Relaxed surfaces of Rb2In2Te3Se (Fmm2)

Miller indices refer to the conventional cell with roughly a = 12.1 Å, b = 7.4 Å, c = 12.3 Å. A slab's termination, or an adsorbate's site, needn't be the most stable one. Unless it was free, the lattice is the bulk crystal's, which may come from another functional.

A (100) slab (6 In, 6 Rb, 3 Se and 9 Te atoms), relaxed in r2SCAN+rVV10:
24
Lattice="7.1982 0 0 -3.507 6.286 0 0 0 34.231" pbc="T T F"
Rb -0.062 5.864 8.321
Te 7.085 0.106 8.87
Te 3.712 2.074 10.882
In 0.924 1.654 11.015
In 2.795 4.716 11.022
Se 0.211 4.173 11.16
Te 0.075 0.006 13.138
Rb 3.693 0.012 14.056
Rb -1.678 3.125 14.055
Te 1.902 3.155 14.995
Se 5.558 1.011 17.116
In 0.939 1.559 17.116
In 2.823 4.775 17.116
Te -1.586 5.201 17.116
Te 1.902 3.155 19.236
Rb 3.693 0.012 20.175
Rb -1.678 3.125 20.176
Te 0.075 0.006 21.093
Se 0.211 4.173 23.071
In 0.924 1.654 23.216
In 2.795 4.716 23.209
Te 3.712 2.074 23.349
Te 7.085 0.106 25.361
Rb -0.062 5.864 25.91

A (100) slab (6 In, 6 Rb, 3 Se and 9 Te atoms), relaxed in r2SCAN+rVV10 with the first 11 atoms held:
24
Lattice="7.1982 0 0 -3.507 6.286 0 0 0 33.2961" pbc="T T F"
Te 1.868 3.13 13.125
Rb -1.701 3.112 14.06
Rb 0.144 6.256 14.06
Te -3.485 6.273 14.995
In 0.936 1.614 17.116
Te 3.724 2.04 17.116
Se 0.158 4.134 17.116
In 2.737 4.683 17.116
Te -3.485 6.273 19.236
Rb -1.701 3.112 20.171
Rb 0.144 6.256 20.171
Rb -1.699 3.048 8.26
Rb 0.202 6.285 8.26
Te 1.882 3.122 8.613
Se 5.495 1 10.918
In 0.903 1.58 10.986
In 2.751 4.728 10.986
Te -1.626 5.182 10.982
Te 1.904 3.109 21.024
Se 5.43 1.039 22.936
In 0.76 1.631 23.192
In 2.637 4.828 23.192
Te -1.764 5.263 23.373
Te 1.064 3.602 25.141

A (001) slab (6 In, 6 Rb, 3 Se and 9 Te atoms), relaxed in r2SCAN+rVV10 with the first 12 atoms held:
24
Lattice="7.1148 0 0 -3.3805 6.2605 0 0 0 34.5214" pbc="T T F"
Te 1.867 3.13 13.171
Rb 3.557 0 14.157
Rb -1.69 3.13 14.157
Se 0 0 15.244
In 0.911 1.528 17.19
Te 3.688 2.044 17.226
Te 0.046 4.216 17.226
In 2.823 4.732 17.19
Te 0 0 19.378
Rb 3.557 0 20.364
Rb -1.69 3.13 20.364
Se 1.867 3.13 21.451
Rb 3.557 0 8.182
Se 1.867 3.13 9.034
Te 5.305 1.081 10.993
In 0.942 1.615 10.99
In 2.793 4.645 10.99
Te -1.57 5.179 10.993
Te 5.3 1.076 23.426
In 0.942 1.614 23.394
In 2.792 4.646 23.394
Te -1.566 5.184 23.426
Te 1.867 3.13 25.605
Rb 3.557 0 26.315

A (101) slab (6 In, 6 Rb, 3 Se and 9 Te atoms), relaxed in r2SCAN+rVV10 with the first 8 atoms held:
24
Lattice="7.2896 0 0 0 8.7101 0 0 0 27.6309" pbc="T T F"
Te 3.645 5.929 12.304
Se 0 3.029 12.425
Rb 1.822 0.111 13.84
Rb 5.467 0.111 13.84
In 1.779 4.416 13.79
In 5.51 4.416 13.79
Te 3.645 2.955 15.326
Te 0 5.976 15.325
Te 0 1.449 7.874
Se 3.645 7.233 8.189
In 1.856 8.703 9.404
In 5.433 8.703 9.404
Rb 1.803 4.387 9.522
Rb 5.487 4.387 9.522
Te 3.645 1.585 10.923
Te 0 7.227 10.957
Te 0 1.649 16.71
Se 3.645 7.434 16.856
Rb 1.858 4.57 18.13
Rb 5.432 4.57 18.13
In 1.859 0.129 18.231
In 5.43 0.129 18.231
Te 0 7.348 19.724
Te 3.645 1.662 19.751

A (313) slab (8 In, 8 Rb, 4 Se and 12 Te atoms), relaxed in r2SCAN+rVV10 with the first 12 atoms held:
32
Lattice="8.7101 0 0 -4.2866 11.7696 0 0 0 26.6858" pbc="T T F"
Te -2.781 11.217 11.884
Te -1.469 7.338 11.994
In -0.007 1.73 12.574
Rb 4.398 1.709 12.636
Te 1.552 3.951 13.342
Se 3.029 7.876 13.344
In 4.416 10.034 13.954
Rb 0.111 10.092 13.984
Te 5.929 4.445 14.581
Te 7.241 0.566 14.691
Rb 0.111 6.706 15.333
In 4.416 6.728 15.271
Se -1.559 9.562 8.091
Rb -0.244 0.914 8.452
Te 2.945 2.454 9.058
Te 1.445 6.114 9.066
In -0.704 11.673 9.249
In 0.024 8.382 9.834
Rb 4.365 8.523 9.941
Te 1.566 10.684 10.554
Se 7.217 2.937 10.791
In 0.028 5.041 11.241
Rb 4.362 5.071 11.255
Se 3.046 1.196 16.041
Te -2.709 8.939 15.989
Rb 0.213 3.163 16.657
In 4.407 3.397 16.713
In 4.966 0.087 17.383
Te 2.952 5.653 17.435
Te 1.422 9.333 17.515
Rb 4.432 11.117 18.263
Te 5.998 2.241 18.758
